Relaxed structures: Pm-3m TmTl(110) on Im-3m W(110)

3 cells of TmTl(110) on 8 of W(110), with [1-11] along [001]; the film is strained by −1.6% and −1.6% in the plane and +1.8% along its normal. The learned potential PET-MAD placed the film on the substrate, for up to three pairs of terminations. DFT then relaxed up to 6 Å on each side of the interface, with the rest of the substrate held and the rest of the film rigid, and the same atoms of each slab alone.

The interface (15 Tl, 15 Tm and 48 W atoms), relaxed in r2SCAN+rVV10:
78
Lattice="3.6475 5.1584 0 -7.295 5.1584 0 0 0 38.4" pbc="T T F"
W -1.823 1.292 6.82
W 0.913 1.292 6.82
W -5.47 3.871 6.82
W -2.735 3.872 6.82
W 0.001 3.871 6.82
W 2.737 3.871 6.82
W -3.647 6.451 6.82
W -0.911 6.451 6.82
W 0.001 0.001 8.971
W -3.646 2.58 8.971
W -0.911 2.58 8.971
W 1.825 2.581 8.971
W -4.558 5.16 8.971
W -1.823 5.16 8.971
W 0.913 5.16 8.971
W -2.734 7.739 8.971
W -1.824 1.29 11.199
W 0.912 1.29 11.199
W -5.471 3.869 11.199
W -2.736 3.869 11.199
W 0 3.869 11.199
W 2.736 3.869 11.199
W -3.647 6.448 11.199
W -0.912 6.448 11.199
W -3.65 2.58 13.442
W -0.912 2.578 13.441
W 1.824 2.581 13.438
W -7.292 5.157 13.441
W -4.561 5.16 13.438
W -1.823 5.157 13.438
W 0.913 5.16 13.44
W -2.733 7.736 13.438
W -1.823 1.29 15.669
W -5.471 3.869 15.676
W -2.739 3.866 15.668
W 0 3.869 15.674
W -6.38 6.442 15.676
W -3.647 6.447 15.665
W -0.914 6.454 15.678
W -4.556 9.03 15.668
W -0.907 2.582 17.863
W -4.536 5.132 17.87
W -7.264 5.196 17.883
W -1.849 5.15 17.896
W 0.91 5.156 17.865
W -5.444 7.743 17.893
W -0.033 7.699 17.883
W -2.759 7.764 17.871
Tl 0.514 1.852 20.37
Tm -2.278 3.266 20.429
Tm 2.291 4.445 20.427
Tl -0.497 5.859 20.372
Tm -3.634 6.44 20.406
Tl -1.816 9.02 20.359
Tm -6.03 5.536 23.041
Tm -1.147 7.316 23.046
Tm 0.05 3.841 23.087
Tl -1.772 1.259 23.186
Tl -2.98 4.745 23.241
Tl -4.225 8.11 23.237
Tl 0.762 2.163 25.824
Tm -2.278 3.023 25.824
Tl -5.317 3.883 25.824
Tm 2.586 4.743 25.824
Tl -0.454 5.602 25.824
Tm -3.494 6.462 25.824
Tm 0.153 3.882 28.544
Tm -5.926 5.602 28.544
Tm -1.063 7.321 28.544
Tl -1.667 1.305 28.578
Tl -2.883 4.744 28.578
Tl -4.098 8.183 28.578
Tm -2.278 3.008 31.331
Tm 2.586 4.728 31.331
Tm -3.493 6.447 31.331
Tl 0.759 2.148 31.413
Tl -5.32 3.867 31.413
Tl -0.457 5.587 31.413

The strained slab of Pm-3m TmTl(110) alone (15 Tl and 15 Tm atoms), relaxed in r2SCAN+rVV10:
30
Lattice="3.6475 5.1584 0 -7.295 5.1584 0 0 0 25.6" pbc="T T F"
Tl 1.024 2.219 7.278
Tl -5.055 3.938 7.278
Tl -0.191 5.657 7.278
Tm -2.015 3.078 7.477
Tm 2.849 4.798 7.477
Tm -3.231 6.517 7.477
Tl -1.406 1.361 10.142
Tm 0.418 3.94 10.116
Tl -2.622 4.799 10.142
Tm -5.662 5.659 10.116
Tm -0.798 7.379 10.116
Tl -3.838 8.238 10.142
Tl 1.027 2.222 12.796
Tm -2.013 3.082 12.796
Tl -5.053 3.941 12.796
Tm 2.85 4.801 12.796
Tl -0.189 5.661 12.796
Tm -3.229 6.521 12.796
Tl -1.402 1.363 15.55
Tm 0.418 3.941 15.515
Tl -2.618 4.802 15.55
Tm -5.661 5.66 15.515
Tm -0.798 7.38 15.515
Tl -3.834 8.241 15.55
Tm -2.013 3.067 18.302
Tm 2.851 4.786 18.302
Tm -3.229 6.505 18.302
Tl 1.024 2.206 18.384
Tl -5.055 3.926 18.384
Tl -0.192 5.645 18.384
